Relaxed structures: InAs0.1875P0.8125/In0.5Al0.5As on InP(001)

Each layer is strained to the substrate's lattice, and an alloy is one quasirandom cell.

A superlattice of the two layers (Al12As29In36P19), relaxed in r2SCAN:
96
Lattice="8.3226 0 0 0 8.3226 0 0 0 35.4462" pbc="T T T"
In 8.311 4.184 0.745
In 4.22 8.286 0.693
In 8.262 8.299 0.706
In 4.17 4.196 0.771
P 2.077 4.194 2.224
P 6.244 4.176 2.236
As 2.086 8.29 2.204
P 6.234 8.306 2.244
In 2.122 2.115 3.699
In 6.203 2.088 3.685
In 6.242 6.232 3.738
In 2.079 6.207 3.784
P 4.169 2.096 5.215
As 8.317 2.093 5.214
P 4.175 6.226 5.233
P 8.307 6.225 5.235
In 4.199 0.003 6.678
In 4.167 4.158 6.727
In 8.281 8.285 6.717
In 8.318 4.194 6.765
P 2.089 4.165 8.222
P 6.234 4.164 8.22
As 2.087 8.318 8.218
P 6.232 8.318 8.218
In 2.077 2.119 9.737
In 6.244 2.084 9.689
In 2.082 6.203 9.744
In 6.239 6.236 9.698
P 4.176 2.086 11.182
P 8.306 2.094 11.195
P 4.175 6.234 11.186
P 8.308 6.227 11.2
In 4.195 8.318 12.643
In 8.285 0.002 12.656
In 4.17 4.163 12.657
In 8.314 4.156 12.7
P 2.104 4.156 14.145
As 2.086 0.001 14.184
P 6.218 4.163 14.15
P 6.233 8.313 14.167
In 6.185 2.087 15.617
In 6.22 6.226 15.641
In 2.141 2.135 15.692
In 2.102 6.182 15.681
P 8.31 6.142 17.108
P 4.195 2.085 17.227
As 8.295 2.176 17.152
P 4.173 6.238 17.187
Al 4.188 4.18 18.455
Al 8.294 4.225 18.493
Al 4.18 8.305 18.454
In 8.303 8.263 18.536
As 2.091 4.175 19.767
As 6.228 4.265 19.867
As 2.212 8.319 19.898
As 6.106 8.227 19.979
In 2.125 2.128 21.399
In 6.205 2.119 21.399
In 2.134 6.203 21.418
Al 6.197 6.211 21.384
As 8.21 6.241 22.785
As 0.003 2.079 22.911
As 4.287 6.128 22.928
As 4.165 2.188 23.034
Al 4.196 4.192 24.433
In 8.282 4.199 24.425
In 4.199 8.288 24.433
In 8.281 8.281 24.425
As 2.186 4.276 25.835
As 6.129 4.163 25.954
As 2.078 8.217 25.953
As 6.242 0.003 26.072
Al 2.116 6.209 27.342
Al 6.21 6.211 27.35
In 2.12 2.119 27.35
Al 6.209 2.117 27.359
As 0.002 6.121 28.636
As 8.217 2.196 28.752
As 4.164 6.24 28.763
As 4.276 2.082 28.878
In 8.283 8.285 30.136
Al 4.191 4.195 30.178
Al 8.293 4.197 30.162
Al 4.198 8.288 30.182
As 2.169 0.002 31.541
As 2.075 4.165 31.463
As 6.247 4.283 31.57
As 6.15 8.212 31.672
In 2.097 2.104 33.084
In 6.228 2.117 33.076
In 2.089 6.225 33.085
Al 6.233 6.215 33.103
As 8.224 6.229 34.544
As 8.32 2.092 34.631
As 4.261 6.208 34.555
As 4.166 2.109 34.664
